Relaxed structures from a DFT study of N,N'-diisopropyl-N'',N''-dimethylguanidine adsorbed on α-cristobalite SiO2(101) with 4.9 single silanols per nm²

They can include metastable forms and reference structures, such as a clean host or a free molecule. Learned potentials proposed many of the starting structures, and made any amorphous part.

A slab (C9H37N3O64Si32), relaxed in r2SCAN+rVV10 with the first 40 atoms held:
145
Lattice="12.8567 0 0 -2.0524 12.6918 0 0 0 32" pbc="T T F"
H 7.08 2.814 5
H 3.353 5.987 5
H -0.375 9.16 5
H 8.755 12.333 5
H 1.73 0.184 5.474
H 10.859 3.357 5.474
H 7.132 6.53 5.474
H 3.405 9.703 5.474
O 5.86 1.102 6.332
O 2.133 4.275 6.332
O 11.262 7.448 6.332
O 7.535 10.621 6.332
Si 6.589 2.542 6.355
Si 2.862 5.715 6.355
Si -0.866 8.888 6.355
Si 8.264 12.061 6.355
Si 2.254 0.294 6.843
O 9.267 0.518 6.773
Si 11.383 3.467 6.843
O 5.539 3.691 6.773
Si 7.656 6.64 6.843
O 1.812 6.864 6.773
Si 3.929 9.813 6.843
O 10.941 10.037 6.773
O 0 2.816 6.898
O 9.129 5.989 6.898
O 5.402 9.162 6.898
O 1.675 12.335 6.898
Si 5.232 0.017 7.345
O 2.383 1.84 7.29
Si 1.505 3.19 7.345
O 11.512 5.013 7.29
Si 10.634 6.363 7.345
O 7.785 8.186 7.29
Si 6.907 9.536 7.345
O 4.058 11.358 7.29
O 7.806 2.577 7.414
O 4.078 5.75 7.414
O 0.351 8.923 7.414
O 9.48 12.096 7.414
Si 1.65 8.066 7.845
Si 9.101 1.715 7.863
O 10.405 2.672 7.865
Si 5.377 4.897 7.855
O 6.685 5.844 7.864
O 2.954 9.018 7.864
Si 10.783 11.237 7.854
O -0.778 12.2 7.863
O 5.256 0.692 8.801
O 1.5 3.833 8.828
O 10.643 6.971 8.838
O 6.952 10.185 8.814
O 1.436 7.484 9.334
O 8.898 1.158 9.37
O 5.165 4.388 9.376
O 10.643 10.641 9.354
Si 4.598 0.444 10.245
O -0.002 2.218 10.25
O 5.506 8.525 10.235
Si 6.261 9.963 10.249
O 1.739 11.728 10.213
Si 0.818 3.618 10.273
O 9.182 5.359 10.349
Si 9.991 6.765 10.293
O 5.228 11.156 10.539
O 3.576 1.658 10.567
O -0.164 4.849 10.627
O 8.983 7.992 10.596
Si 1.949 7.724 10.849
Si 9.323 1.315 10.928
Si 5.621 4.581 10.917
Si -1.754 10.889 10.89
O 7.082 3.936 11.14
O 3.417 7.092 11.053
O 10.817 0.742 11.164
O 2.093 9.293 11.191
O -0.277 10.334 11.223
O -1.699 12.468 11.214
O 5.763 0.463 11.35
Si 12.363 1.141 11.36
O 9.415 2.88 11.351
O 1.977 3.587 11.4
Si 8.63 4.281 11.43
O 5.764 6.131 11.378
O 11.152 6.8 11.415
Si 4.938 7.524 11.38
O 7.437 9.988 11.37
Si 1.293 10.684 11.378
Si 3.318 2.751 11.729
Si 8.756 9.124 11.732
O 4.554 3.791 11.845
Si -0.354 5.98 11.783
O 0.911 6.979 11.834
O 10.044 10.098 11.836
Si 4.951 12.174 11.796
O 8.31 0.49 11.879
O -0.272 1.765 12.85
O 5.159 8.235 12.832
O 1.663 11.339 12.823
O 8.9 4.849 12.943
H 4.86 9.157 12.938
H 2.628 11.31 13.029
H 0.637 1.993 13.088
O 3.016 1.988 13.141
H 8.746 5.789 13.094
O 4.577 11.392 13.117
H 3.303 1.068 13.203
O 8.491 8.4 13.174
H 5.885 1.876 13.343
O -0.499 5.326 13.258
H 11.529 4.868 13.425
H 7.548 8.327 13.375
H 8.746 11.617 13.495
H 7.123 2.955 13.955
H 11.07 0.542 14.142
C 6.219 2.409 14.233
H 6.533 10.445 14.225
C 8.769 12.213 14.41
H 5.002 12.314 14.387
H 5.453 3.141 14.493
H 11.561 2.994 14.64
H 4.769 0.131 14.94
N 7.402 0.384 15.041
C 8.715 0.54 15.122
H 8.663 2.54 15.063
H 9.54 11.807 15.068
N 7.463 12.152 15.051
C 6.912 10.812 15.182
N 9.268 1.763 15.283
C 6.433 1.43 15.383
H 10.495 4.127 15.499
H 7.707 10.156 15.536
C 11.15 3.258 15.614
C 5.13 0.743 15.769
H 6.091 10.816 15.897
H 4.366 1.485 16.001
H 11.019 1.213 16.246
C 10.372 2.089 16.194
H 6.828 1.963 16.256
H 11.969 3.545 16.273
H 5.27 0.092 16.633
C 9.83 2.386 17.588
H 9.175 3.261 17.563
H 9.259 1.54 17.975
H 10.647 2.596 18.28

A slab (C9H37N3O64Si32), relaxed in r2SCAN+rVV10 with the first 40 atoms held:
145
Lattice="12.8567 0 0 -2.0524 12.6918 0 0 0 32" pbc="T T F"
H 7.08 2.814 5
H 3.353 5.987 5
H -0.375 9.16 5
H 8.755 12.333 5
H 1.73 0.184 5.474
H 10.859 3.357 5.474
H 7.132 6.53 5.474
H 3.405 9.703 5.474
O 5.86 1.102 6.332
O 2.133 4.275 6.332
O 11.262 7.448 6.332
O 7.535 10.621 6.332
Si 6.589 2.542 6.355
Si 2.862 5.715 6.355
Si -0.866 8.888 6.355
Si 8.264 12.061 6.355
Si 2.254 0.294 6.843
O 9.267 0.518 6.773
Si 11.383 3.467 6.843
O 5.539 3.691 6.773
Si 7.656 6.64 6.843
O 1.812 6.864 6.773
Si 3.929 9.813 6.843
O 10.941 10.037 6.773
O 0 2.816 6.898
O 9.129 5.989 6.898
O 5.402 9.162 6.898
O 1.675 12.335 6.898
Si 5.232 0.017 7.345
O 2.383 1.84 7.29
Si 1.505 3.19 7.345
O 11.512 5.013 7.29
Si 10.634 6.363 7.345
O 7.785 8.186 7.29
Si 6.907 9.536 7.345
O 4.058 11.358 7.29
O 7.806 2.577 7.414
O 4.078 5.75 7.414
O 0.351 8.923 7.414
O 9.48 12.096 7.414
Si 9.105 1.718 7.855
O 10.407 2.676 7.863
Si 5.379 4.891 7.852
O 6.679 5.849 7.863
Si 1.65 8.064 7.85
O 2.953 9.018 7.864
Si 10.784 11.238 7.852
O -0.776 12.199 7.863
O 5.237 0.694 8.801
O 1.525 3.848 8.818
O 10.648 7.003 8.825
O 6.891 10.168 8.834
O 5.203 4.3 9.346
O 1.443 7.479 9.341
O 8.928 1.144 9.357
O 10.629 10.659 9.355
Si 4.582 0.458 10.248
O 0.038 2.214 10.223
O 1.763 11.721 10.242
Si 0.835 3.624 10.251
O 9.153 5.391 10.269
Si 9.963 6.793 10.264
O 5.462 8.565 10.345
Si 6.242 9.984 10.303
O 3.539 1.652 10.578
O -0.174 4.84 10.58
O 8.969 8.022 10.584
O 5.239 11.2 10.639
Si 9.384 1.38 10.895
Si 5.653 4.539 10.884
Si 1.931 7.706 10.87
Si -1.758 10.902 10.889
O 3.387 7.062 11.104
O 10.86 0.782 11.171
O 9.511 2.957 11.229
O 7.119 3.929 11.184
O 5.775 6.107 11.223
O 2.069 9.274 11.211
O -0.286 10.324 11.194
O -1.669 12.478 11.227
O 5.763 0.531 11.336
Si 12.411 1.161 11.361
O 1.983 3.634 11.392
Si 8.667 4.32 11.39
O 11.12 6.809 11.398
Si 4.919 7.467 11.411
O 7.442 10.017 11.395
Si 1.279 10.669 11.386
Si 3.312 2.772 11.726
Si -0.404 5.957 11.733
Si 8.755 9.14 11.739
O 4.579 3.77 11.824
O 0.863 6.952 11.831
O 10.036 10.128 11.833
Si 4.992 12.325 11.794
O 8.339 0.625 11.863
O -0.166 1.831 12.827
O 1.591 11.322 12.845
O 8.925 4.96 12.873
O 5.038 8.017 12.928
H 0.763 1.819 13.104
O 2.95 2.047 13.145
H 9.854 4.964 13.148
H 2.527 11.293 13.116
O -0.755 5.225 13.15
H 5.906 8.301 13.235
O 8.446 8.42 13.166
O 4.634 11.648 13.198
H 3.381 1.206 13.339
H -0.316 4.388 13.333
H 8.752 7.514 13.281
H 8.524 11.739 13.399
H 5.904 1.879 13.466
H 7.237 2.891 13.982
H 4.92 12.189 14.085
H 11.073 0.522 14.23
C 6.309 2.425 14.32
H 6.525 10.458 14.311
C 8.702 12.188 14.383
H 5.605 3.219 14.575
H 11.677 2.903 14.875
H 9.501 11.629 14.876
H 4.784 0.248 15.12
N 7.425 0.384 15.159
N 7.485 12.136 15.179
C 8.714 0.537 15.256
H 8.718 2.538 15.334
C 6.909 10.807 15.275
N 9.339 1.748 15.42
C 6.517 1.474 15.499
H 7.689 10.121 15.608
H 10.682 4.045 15.794
C 5.188 0.864 15.929
C 11.282 3.133 15.865
H 6.088 10.814 15.989
H 4.46 1.641 16.168
H 6.924 2.042 16.349
H 11.041 1.066 16.375
C 10.437 1.973 16.367
H 12.112 3.334 16.543
H 5.318 0.219 16.799
C 9.9 2.213 17.775
H 9.29 3.12 17.802
H 9.282 1.373 18.099
H 10.717 2.334 18.488

A slab (C9H37N3O64Si32), relaxed in r2SCAN+rVV10 with the first 40 atoms held:
145
Lattice="12.8567 0 0 -2.0524 12.6918 0 0 0 32" pbc="T T F"
H 7.08 2.814 5
H 3.353 5.987 5
H -0.375 9.16 5
H 8.755 12.333 5
H 1.73 0.184 5.474
H 10.859 3.357 5.474
H 7.132 6.53 5.474
H 3.405 9.703 5.474
O 5.86 1.102 6.332
O 2.133 4.275 6.332
O 11.262 7.448 6.332
O 7.535 10.621 6.332
Si 6.589 2.542 6.355
Si 2.862 5.715 6.355
Si -0.866 8.888 6.355
Si 8.264 12.061 6.355
Si 2.254 0.294 6.843
O 9.267 0.518 6.773
Si 11.383 3.467 6.843
O 5.539 3.691 6.773
Si 7.656 6.64 6.843
O 1.812 6.864 6.773
Si 3.929 9.813 6.843
O 10.941 10.037 6.773
O 0 2.816 6.898
O 9.129 5.989 6.898
O 5.402 9.162 6.898
O 1.675 12.335 6.898
Si 5.232 0.017 7.345
O 2.383 1.84 7.29
Si 1.505 3.19 7.345
O 11.512 5.013 7.29
Si 10.634 6.363 7.345
O 7.785 8.186 7.29
Si 6.907 9.536 7.345
O 4.058 11.358 7.29
O 7.806 2.577 7.414
O 4.078 5.75 7.414
O 0.351 8.923 7.414
O 9.48 12.096 7.414
Si 10.771 11.236 7.846
Si 9.109 1.719 7.855
O 10.407 2.678 7.864
Si 5.379 4.894 7.852
O 6.681 5.848 7.863
Si 1.651 8.066 7.854
O 2.954 9.02 7.863
O -0.775 12.184 7.867
O 5.225 0.633 8.848
O 1.526 3.829 8.822
O 10.668 7 8.825
O 6.965 10.179 8.818
O 10.484 10.648 9.32
O 8.951 1.151 9.362
O 5.196 4.335 9.357
O 1.47 7.498 9.358
O 0.122 2.115 10.241
O 9.235 5.299 10.221
O 5.491 8.5 10.198
Si 6.288 9.91 10.245
Si 4.594 0.387 10.321
Si 0.877 3.55 10.267
Si 10.003 6.725 10.261
O 1.745 11.67 10.285
O -0.165 4.741 10.608
O 8.962 7.909 10.605
O 5.268 11.113 10.569
O 3.621 1.608 10.731
Si 11.043 10.803 10.828
Si 9.427 1.344 10.901
Si 5.674 4.548 10.89
Si 1.936 7.696 10.897
O -0.349 10.142 10.89
O 7.145 3.93 11.132
O 3.42 7.106 11.14
O 10.902 0.75 11.17
O -1.661 12.356 11.238
O 9.512 2.905 11.308
O 5.807 6.115 11.275
O 2.032 9.252 11.319
Si 1.134 10.602 11.348
O 5.783 0.35 11.427
Si 12.469 1.071 11.38
O 2.035 3.592 11.383
Si 8.693 4.29 11.376
O 11.16 6.745 11.392
Si 4.966 7.487 11.355
O 7.436 9.915 11.386
Si -0.376 5.877 11.743
Si 8.748 9.039 11.745
Si 5.075 12.208 11.744
O 8.374 0.541 11.831
Si 3.362 2.775 11.841
O 4.622 3.796 11.848
O 0.899 6.87 11.829
O 10.031 10.019 11.828
O -0.101 1.724 12.848
O 8.917 5.011 12.826
O 5.201 8.224 12.802
O 1.035 11.258 12.805
H 0.832 1.75 13.116
H 6.112 8.181 13.131
H 5.002 10.454 13.105
H 6.225 2.096 13.175
H 9.824 4.969 13.161
O -0.722 5.172 13.173
O 8.392 8.314 13.163
O 4.909 11.416 13.165
O 2.992 2.216 13.298
H -0.312 4.318 13.347
H 8.695 7.404 13.267
H 1.702 11.226 13.525
H 3.658 1.927 14.01
C 6.472 2.408 14.189
H 7.551 2.572 14.24
H 5.97 3.36 14.379
H 3.393 8.987 14.607
H 3.461 11.643 14.639
H 1.629 9.013 14.66
H -0.975 12.083 14.733
H 6.573 0.436 14.994
H 0.198 10.819 15.07
N 2.558 11.52 15.09
N 4.587 1.212 15.172
C 6.039 1.371 15.213
C 2.53 9.081 15.272
C 4.026 0.061 15.386
H 1.669 1.819 15.527
C -0.282 11.695 15.488
N 2.742 0.022 15.853
H 2.545 8.229 15.954
C 2.583 10.391 16.045
C 2.139 1.25 16.336
H 4.726 10.426 16.326
H -0.855 11.406 16.372
C 6.437 1.815 16.621
H 7.519 1.947 16.694
H 1.692 10.485 16.669
H 2.901 1.875 16.793
H 5.954 2.765 16.859
C 3.817 10.475 16.933
H 1.373 0.99 17.069
H 6.126 1.081 17.367
H 3.833 11.41 17.495
H 3.841 9.646 17.642

A slab (C9H37N3O64Si32), relaxed in r2SCAN+rVV10 with the first 40 atoms held:
145
Lattice="12.8567 0 0 -2.0524 12.6918 0 0 0 32" pbc="T T F"
H 7.08 2.814 5
H 3.353 5.987 5
H -0.375 9.16 5
H 8.755 12.333 5
H 1.73 0.184 5.474
H 10.859 3.357 5.474
H 7.132 6.53 5.474
H 3.405 9.703 5.474
O 5.86 1.102 6.332
O 2.133 4.275 6.332
O 11.262 7.448 6.332
O 7.535 10.621 6.332
Si 6.589 2.542 6.355
Si 2.862 5.715 6.355
Si -0.866 8.888 6.355
Si 8.264 12.061 6.355
Si 2.254 0.294 6.843
O 9.267 0.518 6.773
Si 11.383 3.467 6.843
O 5.539 3.691 6.773
Si 7.656 6.64 6.843
O 1.812 6.864 6.773
Si 3.929 9.813 6.843
O 10.941 10.037 6.773
O 0 2.816 6.898
O 9.129 5.989 6.898
O 5.402 9.162 6.898
O 1.675 12.335 6.898
Si 5.232 0.017 7.345
O 2.383 1.84 7.29
Si 1.505 3.19 7.345
O 11.512 5.013 7.29
Si 10.634 6.363 7.345
O 7.785 8.186 7.29
Si 6.907 9.536 7.345
O 4.058 11.358 7.29
O 7.806 2.577 7.414
O 4.078 5.75 7.414
O 0.351 8.923 7.414
O 9.48 12.096 7.414
Si 5.376 4.892 7.85
Si 9.104 1.719 7.852
O 10.408 2.672 7.864
O 6.68 5.846 7.863
Si 1.652 8.064 7.853
O 2.952 9.022 7.863
Si 10.779 11.241 7.852
O -0.772 12.19 7.865
O 5.229 0.646 8.834
O 1.58 3.818 8.817
O 10.652 6.979 8.848
O 6.924 10.195 8.811
O 8.892 1.153 9.35
O 5.171 4.32 9.344
O 1.471 7.485 9.351
O 10.57 10.692 9.359
O 0.054 2.2 10.234
Si 0.878 3.597 10.242
O 5.452 8.522 10.207
Si 6.239 9.938 10.24
Si 4.585 0.44 10.299
O 9.195 5.329 10.265
Si 10.007 6.73 10.308
O 1.744 11.715 10.32
O -0.117 4.843 10.476
O 3.584 1.657 10.643
O 5.224 11.142 10.584
O 9.019 7.957 10.676
Si 9.388 1.343 10.879
Si 5.659 4.54 10.871
Si 1.927 7.697 10.891
Si 11.05 10.909 10.89
O 10.864 0.73 11.075
O 7.118 3.892 11.093
O -0.348 10.262 11.117
O 5.799 6.111 11.229
O 3.406 7.106 11.161
O 9.501 2.905 11.286
O 2.022 9.263 11.265
O -1.68 12.466 11.297
O 5.768 0.447 11.403
Si 12.395 1.157 11.369
O 2.01 3.606 11.391
Si 8.652 4.278 11.378
Si 4.959 7.482 11.356
O 7.407 9.947 11.353
Si 1.193 10.643 11.404
O 11.145 6.674 11.467
Si -0.344 5.827 11.742
Si 5.022 12.255 11.748
O 8.356 0.546 11.838
Si 3.352 2.79 11.79
O 4.61 3.801 11.846
O 0.872 6.909 11.837
Si 8.732 9.124 11.762
O 9.998 10.13 11.849
O -0.206 1.802 12.838
O 5.22 8.178 12.813
H -0.323 2.76 12.947
O 8.783 4.937 12.861
O 1.311 11.231 12.913
O -0.46 4.868 13.027
H 6.146 8.175 13.099
H 9.679 5.086 13.188
O 8.322 8.524 13.213
H 4.941 10.573 13.215
H 2.178 11.532 13.208
O 4.722 11.511 13.165
O 3.187 2.143 13.263
H 2.336 1.729 13.44
H -0.238 8.921 13.568
H 8.919 7.994 13.775
H 11.925 5.084 13.927
H 10.907 9.039 13.943
H 10.284 3.06 14.126
H 0.994 6.838 14.308
C -0.971 8.857 14.374
N -0.894 7.535 14.968
N 11.046 5.438 15.138
H -0.741 9.643 15.101
C 10.384 3.111 15.211
C 10.891 6.732 15.187
C 0.456 7.061 15.23
H 9.051 4.747 15.441
N 9.66 7.347 15.386
H 11.404 2.823 15.472
H 8.937 6.653 15.517
H 9.694 2.385 15.642
H 7.379 8.666 15.646
C 10.085 4.509 15.736
H 9.733 9.419 15.687
H 0.411 6.163 15.839
H 0.996 7.848 15.764
C 9.453 8.533 16.261
C 7.966 8.611 16.563
H 7.646 7.737 17.138
H 7.752 9.499 17.158
C 10.183 4.543 17.259
H 11.345 8.374 17.323
C 10.283 8.49 17.535
H 11.197 4.279 17.569
H 9.487 3.832 17.707
H 9.956 5.535 17.653
H 10.147 9.421 18.088
H 9.967 7.668 18.18

The free adsorbate (C9H21N3), relaxed in r2SCAN+rVV10:
33
C9H21N3
C -2.43 1.108 -1.541
C -2.108 0.464 -0.192
C -3.382 -0.004 0.501
N -1.236 -0.679 -0.379
C 0.037 -0.53 -0.345
N 0.734 0.678 -0.305
C 1.762 0.89 0.727
C 1.191 0.751 2.135
C 2.386 2.257 0.5
N 0.864 -1.65 -0.339
C 1.98 -1.679 -1.273
C 0.198 -2.932 -0.224
H -2.899 0.368 -2.192
H -3.113 1.951 -1.422
H -1.526 1.462 -2.041
H -1.643 1.229 0.458
H -4.071 0.829 0.66
H -3.15 -0.454 1.467
H -3.878 -0.759 -0.112
H 0.102 1.465 -0.352
H 2.527 0.123 0.587
H 1.977 0.852 2.887
H 0.442 1.526 2.321
H 0.718 -0.223 2.262
H 2.813 2.331 -0.5
H 1.633 3.044 0.609
H 3.171 2.449 1.232
H 2.778 -2.31 -0.877
H 1.67 -2.087 -2.245
H 2.365 -0.676 -1.435
H -0.535 -2.895 0.578
H 0.951 -3.69 -0.004
H -0.329 -3.209 -1.146
